Relaxed surfaces of Cu3Br2Cl (Imm2)

Miller indices refer to the conventional cell with roughly a = 3.9 Å, b = 11.6 Å, c = 5.5 Å. A slab's termination, or an adsorbate's site, needn't be the most stable one. Unless it was free, the lattice is the bulk crystal's, which may come from another functional.

A (010) slab (4 Br, 2 Cl and 6 Cu atoms), relaxed in r2SCAN+rVV10 with the first 4 atoms held:
12
Lattice="3.9061 0 0 0 5.5035 0 0 0 23.8596" pbc="T T F"
Br 0 0.028 10.928
Cu 1.953 4.078 10.876
Br 1.953 2.78 12.932
Cu 0 1.326 12.984
Br 0 5.45 6.86
Cu 1.953 4.705 8.03
Cu 0 1.255 8.821
Cl 1.953 2.667 9.043
Cl 0 5.419 14.816
Cu 1.953 4.007 15.038
Cu 0 1.953 15.83
Br 1.953 2.698 17

A (010) slab with CO added as an adsorbate (8 Br, 1 C, 4 Cl, 12 Cu and 1 O atoms), relaxed in r2SCAN+rVV10 with the first 16 atoms held:
26
Lattice="3.9061 5.5035 0 -3.9061 5.5035 0 0 0 23.8596" pbc="T T F"
Br 0 5.45 5.61
Br 0 10.954 5.61
Cu -1.953 4.705 6.78
Cu 1.953 4.705 6.78
Cu 0 1.255 7.571
Cu 0 6.759 7.571
Cl -1.953 8.171 7.793
Cl 1.953 8.171 7.793
Cu -1.953 4.078 9.626
Cu 1.953 4.078 9.626
Br 0 0.028 9.678
Br 0 5.532 9.678
Cu 0 1.326 11.734
Br -1.953 2.78 11.682
Br 1.953 2.78 11.682
Cu 0 6.829 11.734
Cl 0.068 5.374 13.552
Cl -3.857 5.519 13.601
Cu -1.958 4.136 13.733
Cu 2.248 3.985 13.78
Cu -0.042 7.441 14.521
Br 1.967 8.193 15.635
Cu -0.05 1.1 15.701
Br -2.01 8.159 15.704
C 3.854 5.491 17.122
O -0.06 10.351 18.055
